Relaxed crystal structures

Zn2Ge2As3P (C2), relaxed in r2SCAN+rVV10:
{"group": "C2", "cell": {"a": 12.348, "b": 5.602, "c": 5.585, "beta": 116.63}, "sites": [["Zn", "4c", 0.1208, 0, 0.861], ["Ge", "4c", 0.1237, 0.4863, 0.3784], ["As", "2a", 0, 0.7399, 0], ["As", "4c", 0.25, 0.2403, 0.2482], ["P", "2b", 0, 0.2484, 0.5]]}
